Relaxed structures from a DFT study of H2 adsorbed on Si-terminated IrSi(011) (axes b < a < c)

They can include metastable forms and reference structures, such as a clean host or a free molecule. Learned potentials proposed many of the starting structures, and made any amorphous part.

A slab (H2Ir48Si48), relaxed in rev-vdW-DF2 with the first 48 atoms held:
98
Lattice="13.176 0 0 -5.5698 11.9409 0 0 0 25" pbc="T T F"
Si 6.923 2.416 6
Si -0.296 2.818 6
Si 2.237 5.401 6
Si 8.194 5.803 6
Si -2.449 8.386 6
Si 3.507 8.788 6
Si 6.04 11.371 6
Si -1.179 11.774 6
Ir 0.398 0.6 6.788
Ir 4.62 2.107 6.788
Ir 8.888 3.585 6.788
Ir -0.066 5.092 6.788
Ir 4.201 6.571 6.788
Ir 8.423 8.078 6.788
Ir -0.485 9.556 6.788
Ir 3.737 11.063 6.788
Ir 6.696 0.194 7.05
Ir 10.963 1.672 7.05
Ir 2.009 3.179 7.05
Ir 6.277 4.657 7.05
Ir -2.677 6.164 7.05
Ir 1.59 7.643 7.05
Ir 5.812 9.15 7.05
Ir -3.096 10.628 7.05
Si 2.703 0.961 7.837
Si 8.66 1.364 7.837
Si 11.193 3.947 7.837
Si 3.973 4.349 7.837
Si 6.506 6.932 7.837
Si -0.713 7.334 7.837
Si 1.82 9.917 7.837
Si 7.777 10.319 7.837
Si 12.434 0.724 8.916
Si 5.215 1.126 8.916
Si 7.747 3.709 8.916
Si 0.528 4.111 8.916
Si 3.061 6.694 8.916
Si 9.018 7.096 8.916
Si -1.625 9.68 8.916
Si 4.331 10.082 8.916
Ir 10.131 0.415 9.704
Ir 1.222 1.894 9.704
Ir 5.444 3.401 9.704
Ir 9.712 4.879 9.704
Ir 0.758 6.386 9.704
Ir 5.025 7.864 9.704
Ir -3.929 9.371 9.704
Ir 0.339 10.849 9.704
Ir 7.525 1.505 9.912
Ir -1.375 2.978 9.912
Ir 2.839 4.491 9.912
Ir 7.114 5.964 9.912
Ir -1.847 7.476 9.913
Ir 2.428 8.949 9.912
Ir 6.642 10.461 9.912
Ir -2.259 11.934 9.912
Si 3.515 2.275 10.75
Si 9.507 2.655 10.75
Si -1.171 5.26 10.749
Si 4.82 5.64 10.75
Si 7.318 8.245 10.749
Si 0.134 8.625 10.749
Si 2.632 11.23 10.75
Si -4.553 11.61 10.75
Si 0.126 2.167 11.883
Si 6.156 2.523 11.884
Si 8.615 5.152 11.883
Si 1.469 5.508 11.883
Si 3.929 8.138 11.883
Si -3.217 8.493 11.883
Si -0.758 11.123 11.883
Si 5.272 11.478 11.884
Ir 6.865 0.31 12.599
Ir 10.997 1.875 12.599
Ir 2.179 3.296 12.599
Ir 6.31 4.861 12.599
Ir -2.508 6.28 12.598
Ir 1.624 7.846 12.599
Ir 5.982 9.266 12.599
Ir -3.063 10.831 12.598
Ir 4.217 1.371 12.815
Ir 8.391 2.909 12.815
Ir -0.47 4.357 12.815
Ir 3.705 5.894 12.815
Ir 8.02 7.342 12.814
Ir -0.982 8.879 12.814
Ir 3.334 10.327 12.815
Ir 7.508 11.865 12.815
Si 9.117 0.67 13.418
Si 1.881 1.082 13.419
Si 4.43 3.655 13.418
Si 10.37 4.068 13.419
Si -0.256 6.64 13.417
Si 5.684 7.053 13.419
Si 8.233 9.626 13.417
Si 0.998 10.038 13.419
H -3.079 7.653 15.897
H -3.075 7.876 16.616

A slab (H2Ir48Si48), relaxed in rev-vdW-DF2 with the first 48 atoms held:
98
Lattice="13.176 0 0 -5.5698 11.9409 0 0 0 25" pbc="T T F"
Si 6.923 2.416 6
Si -0.296 2.818 6
Si 2.237 5.401 6
Si 8.194 5.803 6
Si -2.449 8.386 6
Si 3.507 8.788 6
Si 6.04 11.371 6
Si -1.179 11.774 6
Ir 0.398 0.6 6.788
Ir 4.62 2.107 6.788
Ir 8.888 3.585 6.788
Ir -0.066 5.092 6.788
Ir 4.201 6.571 6.788
Ir 8.423 8.078 6.788
Ir -0.485 9.556 6.788
Ir 3.737 11.063 6.788
Ir 6.696 0.194 7.05
Ir 10.963 1.672 7.05
Ir 2.009 3.179 7.05
Ir 6.277 4.657 7.05
Ir -2.677 6.164 7.05
Ir 1.59 7.643 7.05
Ir 5.812 9.15 7.05
Ir -3.096 10.628 7.05
Si 2.703 0.961 7.837
Si 8.66 1.364 7.837
Si 11.193 3.947 7.837
Si 3.973 4.349 7.837
Si 6.506 6.932 7.837
Si -0.713 7.334 7.837
Si 1.82 9.917 7.837
Si 7.777 10.319 7.837
Si 12.434 0.724 8.916
Si 5.215 1.126 8.916
Si 7.747 3.709 8.916
Si 0.528 4.111 8.916
Si 3.061 6.694 8.916
Si 9.018 7.096 8.916
Si -1.625 9.68 8.916
Si 4.331 10.082 8.916
Ir 10.131 0.415 9.704
Ir 1.222 1.894 9.704
Ir 5.444 3.401 9.704
Ir 9.712 4.879 9.704
Ir 0.758 6.386 9.704
Ir 5.025 7.864 9.704
Ir -3.929 9.371 9.704
Ir 0.339 10.849 9.704
Ir 7.525 1.506 9.913
Ir -1.375 2.978 9.912
Ir 2.839 4.491 9.912
Ir 7.114 5.964 9.912
Ir -1.847 7.476 9.912
Ir 2.428 8.949 9.912
Ir 6.642 10.461 9.912
Ir -2.259 11.934 9.912
Si 3.515 2.275 10.749
Si 9.507 2.655 10.749
Si -1.171 5.26 10.75
Si 4.82 5.64 10.75
Si 7.318 8.245 10.749
Si 0.134 8.625 10.75
Si 2.632 11.23 10.749
Si -4.553 11.61 10.75
Si 0.125 2.167 11.883
Si 6.155 2.522 11.883
Si 8.615 5.152 11.883
Si 1.469 5.508 11.884
Si 3.929 8.138 11.883
Si -3.217 8.493 11.884
Si -0.758 11.123 11.883
Si 5.273 11.478 11.883
Ir 6.865 0.31 12.598
Ir 10.997 1.875 12.599
Ir 2.179 3.295 12.599
Ir 6.31 4.86 12.598
Ir -2.508 6.281 12.599
Ir 1.624 7.846 12.599
Ir 5.982 9.266 12.598
Ir -3.063 10.831 12.599
Ir 4.217 1.371 12.814
Ir 8.391 2.908 12.814
Ir -0.47 4.356 12.815
Ir 3.704 5.894 12.815
Ir 8.02 7.341 12.815
Ir -0.982 8.879 12.815
Ir 3.333 10.327 12.815
Ir 7.508 11.864 12.815
Si 9.117 0.67 13.417
Si 1.881 1.082 13.419
Si 4.43 3.655 13.418
Si 10.37 4.067 13.418
Si -0.256 6.64 13.418
Si 5.684 7.053 13.418
Si 8.233 9.625 13.418
Si 0.998 10.038 13.419
H 6.367 1.698 15.923
H 6.356 1.903 16.648

A slab (H2Ir48Si48), relaxed in rev-vdW-DF2 with the first 48 atoms held:
98
Lattice="13.176 0 0 -5.5698 11.9409 0 0 0 25" pbc="T T F"
Si 6.923 2.416 6
Si -0.296 2.818 6
Si 2.237 5.401 6
Si 8.194 5.803 6
Si -2.449 8.386 6
Si 3.507 8.788 6
Si 6.04 11.371 6
Si -1.179 11.774 6
Ir 0.398 0.6 6.788
Ir 4.62 2.107 6.788
Ir 8.888 3.585 6.788
Ir -0.066 5.092 6.788
Ir 4.201 6.571 6.788
Ir 8.423 8.078 6.788
Ir -0.485 9.556 6.788
Ir 3.737 11.063 6.788
Ir 6.696 0.194 7.05
Ir 10.963 1.672 7.05
Ir 2.009 3.179 7.05
Ir 6.277 4.657 7.05
Ir -2.677 6.164 7.05
Ir 1.59 7.643 7.05
Ir 5.812 9.15 7.05
Ir -3.096 10.628 7.05
Si 2.703 0.961 7.837
Si 8.66 1.364 7.837
Si 11.193 3.947 7.837
Si 3.973 4.349 7.837
Si 6.506 6.932 7.837
Si -0.713 7.334 7.837
Si 1.82 9.917 7.837
Si 7.777 10.319 7.837
Si 12.434 0.724 8.916
Si 5.215 1.126 8.916
Si 7.747 3.709 8.916
Si 0.528 4.111 8.916
Si 3.061 6.694 8.916
Si 9.018 7.096 8.916
Si -1.625 9.68 8.916
Si 4.331 10.082 8.916
Ir 10.131 0.415 9.704
Ir 1.222 1.894 9.704
Ir 5.444 3.401 9.704
Ir 9.712 4.879 9.704
Ir 0.758 6.386 9.704
Ir 5.025 7.864 9.704
Ir -3.929 9.371 9.704
Ir 0.339 10.849 9.704
Ir 7.525 1.505 9.912
Ir -1.375 2.979 9.912
Ir 2.839 4.491 9.912
Ir 7.114 5.964 9.912
Ir -1.848 7.476 9.912
Ir 2.428 8.949 9.912
Ir 6.642 10.461 9.912
Ir -2.258 11.934 9.912
Si 3.515 2.275 10.75
Si 9.507 2.655 10.749
Si -1.171 5.26 10.75
Si 4.821 5.64 10.75
Si 7.318 8.245 10.749
Si 0.134 8.625 10.75
Si 2.632 11.23 10.749
Si -4.552 11.61 10.749
Si 0.126 2.167 11.883
Si 6.156 2.523 11.883
Si 8.615 5.152 11.883
Si 1.47 5.508 11.883
Si 3.929 8.137 11.883
Si -3.217 8.493 11.883
Si -0.758 11.123 11.883
Si 5.273 11.478 11.883
Ir 6.865 0.31 12.598
Ir 10.997 1.875 12.598
Ir 2.179 3.295 12.599
Ir 6.311 4.86 12.599
Ir -2.507 6.28 12.599
Ir 1.624 7.846 12.598
Ir 5.982 9.266 12.598
Ir -3.063 10.831 12.599
Ir 4.217 1.371 12.815
Ir 8.391 2.909 12.815
Ir -0.469 4.356 12.815
Ir 3.705 5.894 12.815
Ir 8.02 7.341 12.815
Ir -0.982 8.879 12.815
Ir 3.334 10.327 12.815
Ir 7.508 11.864 12.814
Si 9.116 0.67 13.418
Si 1.882 1.082 13.418
Si 4.431 3.655 13.418
Si 10.371 4.067 13.419
Si -0.256 6.64 13.418
Si 5.684 7.053 13.419
Si 8.234 9.625 13.418
Si 0.998 10.038 13.418
H 11.928 0.147 15.908
H 6.3 11.899 16.634

A slab (H2Ir48Si48), relaxed in rev-vdW-DF2 with the first 48 atoms held:
98
Lattice="13.176 0 0 -5.5698 11.9409 0 0 0 25" pbc="T T F"
Si 6.923 2.416 6
Si -0.296 2.818 6
Si 2.237 5.401 6
Si 8.194 5.803 6
Si -2.449 8.386 6
Si 3.507 8.788 6
Si 6.04 11.371 6
Si -1.179 11.774 6
Ir 0.398 0.6 6.788
Ir 4.62 2.107 6.788
Ir 8.888 3.585 6.788
Ir -0.066 5.092 6.788
Ir 4.201 6.571 6.788
Ir 8.423 8.078 6.788
Ir -0.485 9.556 6.788
Ir 3.737 11.063 6.788
Ir 6.696 0.194 7.05
Ir 10.963 1.672 7.05
Ir 2.009 3.179 7.05
Ir 6.277 4.657 7.05
Ir -2.677 6.164 7.05
Ir 1.59 7.643 7.05
Ir 5.812 9.15 7.05
Ir -3.096 10.628 7.05
Si 2.703 0.961 7.837
Si 8.66 1.364 7.837
Si 11.193 3.947 7.837
Si 3.973 4.349 7.837
Si 6.506 6.932 7.837
Si -0.713 7.334 7.837
Si 1.82 9.917 7.837
Si 7.777 10.319 7.837
Si 12.434 0.724 8.916
Si 5.215 1.126 8.916
Si 7.747 3.709 8.916
Si 0.528 4.111 8.916
Si 3.061 6.694 8.916
Si 9.018 7.096 8.916
Si -1.625 9.68 8.916
Si 4.331 10.082 8.916
Ir 10.131 0.415 9.704
Ir 1.222 1.894 9.704
Ir 5.444 3.401 9.704
Ir 9.712 4.879 9.704
Ir 0.758 6.386 9.704
Ir 5.025 7.864 9.704
Ir -3.929 9.371 9.704
Ir 0.339 10.849 9.704
Ir 7.526 1.505 9.912
Ir -1.375 2.978 9.912
Ir 2.839 4.491 9.912
Ir 7.114 5.964 9.912
Ir -1.848 7.476 9.912
Ir 2.428 8.949 9.912
Ir 6.642 10.461 9.912
Ir -2.258 11.934 9.912
Si 3.515 2.275 10.75
Si 9.507 2.655 10.75
Si -1.171 5.26 10.749
Si 4.82 5.64 10.75
Si 7.318 8.245 10.75
Si 0.134 8.625 10.749
Si 2.632 11.231 10.75
Si -4.553 11.61 10.749
Si 0.126 2.168 11.884
Si 6.156 2.523 11.884
Si 8.616 5.153 11.883
Si 1.47 5.508 11.883
Si 3.929 8.138 11.884
Si -3.216 8.493 11.883
Si -0.757 11.123 11.883
Si 5.273 11.479 11.883
Ir 6.866 0.311 12.6
Ir 10.997 1.876 12.599
Ir 2.179 3.296 12.599
Ir 6.311 4.861 12.599
Ir -2.507 6.281 12.599
Ir 1.624 7.846 12.599
Ir 5.983 9.266 12.598
Ir -3.062 10.832 12.597
Ir 4.217 1.371 12.815
Ir 8.392 2.909 12.815
Ir -0.469 4.357 12.815
Ir 3.705 5.894 12.815
Ir 8.021 7.342 12.815
Ir -0.981 8.88 12.815
Ir 3.334 10.327 12.815
Ir 7.508 11.865 12.815
Si 9.117 0.67 13.418
Si 1.882 1.083 13.419
Si 4.431 3.655 13.418
Si 10.371 4.068 13.419
Si -0.255 6.64 13.418
Si 5.685 7.053 13.418
Si 8.234 9.626 13.418
Si 0.999 10.038 13.418
H -2.081 9.227 15.882
H -2.135 9.041 16.61

A slab (H2Ir48Si48), relaxed in rev-vdW-DF2 with the first 48 atoms held:
98
Lattice="13.176 0 0 -5.5698 11.9409 0 0 0 25" pbc="T T F"
Si 6.923 2.416 6
Si -0.296 2.818 6
Si 2.237 5.401 6
Si 8.194 5.803 6
Si -2.449 8.386 6
Si 3.507 8.788 6
Si 6.04 11.371 6
Si -1.179 11.774 6
Ir 0.398 0.6 6.788
Ir 4.62 2.107 6.788
Ir 8.888 3.585 6.788
Ir -0.066 5.092 6.788
Ir 4.201 6.571 6.788
Ir 8.423 8.078 6.788
Ir -0.485 9.556 6.788
Ir 3.737 11.063 6.788
Ir 6.696 0.194 7.05
Ir 10.963 1.672 7.05
Ir 2.009 3.179 7.05
Ir 6.277 4.657 7.05
Ir -2.677 6.164 7.05
Ir 1.59 7.643 7.05
Ir 5.812 9.15 7.05
Ir -3.096 10.628 7.05
Si 2.703 0.961 7.837
Si 8.66 1.364 7.837
Si 11.193 3.947 7.837
Si 3.973 4.349 7.837
Si 6.506 6.932 7.837
Si -0.713 7.334 7.837
Si 1.82 9.917 7.837
Si 7.777 10.319 7.837
Si 12.434 0.724 8.916
Si 5.215 1.126 8.916
Si 7.747 3.709 8.916
Si 0.528 4.111 8.916
Si 3.061 6.694 8.916
Si 9.018 7.096 8.916
Si -1.625 9.68 8.916
Si 4.331 10.082 8.916
Ir 10.131 0.415 9.704
Ir 1.222 1.894 9.704
Ir 5.444 3.401 9.704
Ir 9.712 4.879 9.704
Ir 0.758 6.386 9.704
Ir 5.025 7.864 9.704
Ir -3.929 9.371 9.704
Ir 0.339 10.849 9.704
Ir 7.526 1.506 9.913
Ir -1.375 2.979 9.912
Ir 2.839 4.491 9.912
Ir 7.114 5.964 9.912
Ir -1.847 7.476 9.912
Ir 2.428 8.949 9.912
Ir 6.642 10.461 9.912
Ir -2.259 11.934 9.912
Si 3.515 2.275 10.749
Si 9.507 2.655 10.749
Si -1.172 5.26 10.75
Si 4.82 5.64 10.75
Si 7.318 8.245 10.75
Si 0.134 8.625 10.75
Si 2.632 11.23 10.749
Si -4.552 11.61 10.75
Si 0.126 2.167 11.883
Si 6.156 2.523 11.884
Si 8.615 5.153 11.883
Si 1.469 5.508 11.884
Si 3.929 8.138 11.883
Si -3.217 8.493 11.884
Si -0.758 11.123 11.883
Si 5.273 11.478 11.883
Ir 6.865 0.31 12.598
Ir 10.997 1.875 12.599
Ir 2.179 3.296 12.599
Ir 6.31 4.861 12.598
Ir -2.508 6.281 12.599
Ir 1.624 7.846 12.599
Ir 5.982 9.266 12.599
Ir -3.063 10.831 12.599
Ir 4.217 1.371 12.815
Ir 8.391 2.909 12.814
Ir -0.47 4.357 12.815
Ir 3.705 5.894 12.815
Ir 8.02 7.342 12.815
Ir -0.982 8.879 12.815
Ir 3.334 10.327 12.815
Ir 7.508 11.864 12.815
Si 9.117 0.67 13.417
Si 1.881 1.083 13.419
Si 4.43 3.656 13.418
Si 10.371 4.068 13.419
Si -0.256 6.641 13.418
Si 5.685 7.053 13.419
Si 8.234 9.626 13.418
Si 0.998 10.038 13.419
H 6.393 1.803 15.906
H 6.404 2.03 16.623
